Relaxed structures: P63/mmc Ru(10-10) on P63/mmc Sr(10-11)

6 cells of Ru(10-10) on 2 of Sr(10-11), with [0001] along [1-210]; the film is strained by +0.2% and −1.1% in the plane and +0.4% along its normal. The learned potential PET-MAD placed the film on the substrate, for up to three pairs of terminations. DFT then relaxed up to 6 Å on each side of the interface, with the rest of the substrate held and the rest of the film rigid, and the same atoms of each slab alone.

The interface (Ru60Sr16), relaxed in r2SCAN+rVV10:
76
Lattice="4.2755 0 0 0 16.0189 0 0 0 35.84" pbc="T T F"
Sr 2.153 3.78 6.713
Sr 0.015 11.789 6.713
Sr 0.005 0.042 7.178
Sr 2.143 8.051 7.178
Sr 0.011 5.56 9.908
Sr 2.148 13.569 9.908
Sr 2.134 1.831 10.419
Sr 4.272 9.841 10.419
Sr 2.137 7.395 13.22
Sr 0.007 15.407 13.246
Sr 3.815 3.583 13.642
Sr 2.677 11.584 13.637
Sr 1.344 1.433 16.966
Sr 1.195 5.46 16.99
Sr 0.945 9.441 16.969
Sr 1.136 13.474 16.99
Ru 3.326 0.474 19.21
Ru 3.309 3.185 19.17
Ru 3.306 5.852 19.237
Ru 3.268 8.484 19.212
Ru 3.288 11.195 19.171
Ru 3.296 13.861 19.237
Ru 1.168 4.488 19.947
Ru 1.152 7.184 19.906
Ru 1.155 12.498 19.947
Ru 1.171 15.194 19.906
Ru 1.163 1.842 19.964
Ru 1.165 9.851 19.965
Ru 3.301 1.831 21.465
Ru 3.3 4.509 21.48
Ru 3.299 7.173 21.494
Ru 3.301 9.841 21.466
Ru 3.3 12.518 21.48
Ru 3.302 15.182 21.493
Ru 1.168 0.503 22.223
Ru 1.166 3.168 22.229
Ru 1.163 5.838 22.22
Ru 1.155 8.512 22.223
Ru 1.158 11.178 22.229
Ru 1.163 13.847 22.22
Ru 3.303 0.501 23.817
Ru 3.303 3.169 23.823
Ru 3.3 5.839 23.813
Ru 3.298 8.511 23.818
Ru 3.299 11.178 23.823
Ru 3.301 13.848 23.813
Ru 1.162 1.835 24.582
Ru 1.162 4.505 24.582
Ru 1.162 7.175 24.582
Ru 1.162 9.845 24.582
Ru 1.162 12.514 24.582
Ru 1.162 15.184 24.582
Ru 3.3 1.833 26.164
Ru 3.3 4.503 26.164
Ru 3.3 7.173 26.164
Ru 3.3 9.843 26.164
Ru 3.3 12.512 26.164
Ru 3.3 15.182 26.164
Ru 1.165 0.498 26.941
Ru 1.165 3.168 26.941
Ru 1.165 5.838 26.941
Ru 1.165 8.508 26.941
Ru 1.165 11.177 26.941
Ru 1.165 13.847 26.941
Ru 3.3 0.497 28.465
Ru 3.3 3.167 28.465
Ru 3.3 5.837 28.465
Ru 3.3 8.507 28.465
Ru 3.3 11.177 28.465
Ru 3.3 13.847 28.465
Ru 1.159 1.832 29.136
Ru 1.159 4.502 29.136
Ru 1.159 7.172 29.136
Ru 1.159 9.842 29.136
Ru 1.159 12.512 29.136
Ru 1.159 15.182 29.136

The strained slab of P63/mmc Ru(10-10) alone (Ru60), relaxed in r2SCAN+rVV10:
60
Lattice="4.2755 0 0 0 16.0189 0 0 0 23.04" pbc="T T F"
Ru 3.306 0.496 6.544
Ru 3.306 3.166 6.544
Ru 3.306 5.836 6.544
Ru 3.306 8.506 6.544
Ru 3.306 11.176 6.544
Ru 3.306 13.845 6.544
Ru 1.169 1.831 7.245
Ru 1.169 4.501 7.245
Ru 1.169 7.171 7.245
Ru 1.169 9.841 7.245
Ru 1.169 12.511 7.245
Ru 1.169 15.181 7.245
Ru 3.307 1.831 8.783
Ru 3.307 4.501 8.783
Ru 3.307 7.171 8.783
Ru 3.307 9.841 8.783
Ru 3.307 12.51 8.783
Ru 3.307 15.18 8.783
Ru 1.169 0.496 9.557
Ru 1.169 3.166 9.557
Ru 1.169 5.836 9.557
Ru 1.169 8.506 9.557
Ru 1.169 11.176 9.557
Ru 1.169 13.845 9.557
Ru 3.307 0.496 11.13
Ru 3.307 3.166 11.13
Ru 3.307 5.836 11.13
Ru 3.307 8.506 11.13
Ru 3.307 11.175 11.13
Ru 3.307 13.845 11.13
Ru 1.168 1.832 11.902
Ru 1.168 4.501 11.902
Ru 1.168 7.171 11.902
Ru 1.168 9.841 11.902
Ru 1.168 12.511 11.902
Ru 1.168 15.181 11.902
Ru 3.306 1.83 13.484
Ru 3.306 4.5 13.484
Ru 3.306 7.169 13.484
Ru 3.306 9.839 13.484
Ru 3.306 12.509 13.484
Ru 3.306 15.179 13.484
Ru 1.171 0.495 14.261
Ru 1.171 3.164 14.261
Ru 1.171 5.834 14.261
Ru 1.171 8.504 14.261
Ru 1.171 11.174 14.261
Ru 1.171 13.844 14.261
Ru 3.306 0.494 15.784
Ru 3.306 3.164 15.784
Ru 3.306 5.834 15.784
Ru 3.306 8.504 15.784
Ru 3.306 11.173 15.784
Ru 3.306 13.843 15.784
Ru 1.165 1.829 16.455
Ru 1.165 4.499 16.455
Ru 1.165 7.169 16.455
Ru 1.165 9.838 16.455
Ru 1.165 12.508 16.455
Ru 1.165 15.178 16.455
